Relaxed crystal structures

V2ReSi6 (C222), relaxed in r2SCAN:
{"group": "C222", "cell": {"a": 4.511, "b": 7.844, "c": 6.385}, "sites": [["V", "4k", 0.25, 0.25, 0.6701], ["Re", "2a", 0, 0, 0], ["Si", "4g", 0, 0.335, 0], ["Si", "8l", 0.242, 0.4162, 0.3385]]}

VSi2 (Fddd), relaxed in r2SCAN:
{"group": "Fddd", "origin": 1, "cell": {"a": 7.965, "b": 4.51, "c": 8.356}, "sites": [["V", "8a", 0, 0, 0], ["Si", "16e", 0.3396, 0, 0]]}

ReSi7 (P-43m), relaxed in r2SCAN:
{"group": "P-43m", "cell": {"a": 5.467}, "sites": [["Re", "1a", 0, 0, 0], ["Si", "3c", 0, 0.5, 0.5], ["Si", "4e", 0.2501, 0.2501, 0.2501]]}

VReSi4 (F222), relaxed in r2SCAN:
{"group": "F222", "cell": {"a": 7.757, "b": 4.466, "c": 8.738}, "sites": [["V", "4a", 0, 0, 0], ["Re", "4c", 0.25, 0.25, 0.25], ["Si", "8e", 0.3367, 0, 0], ["Si", "8j", 0.5827, 0.25, 0.25]]}
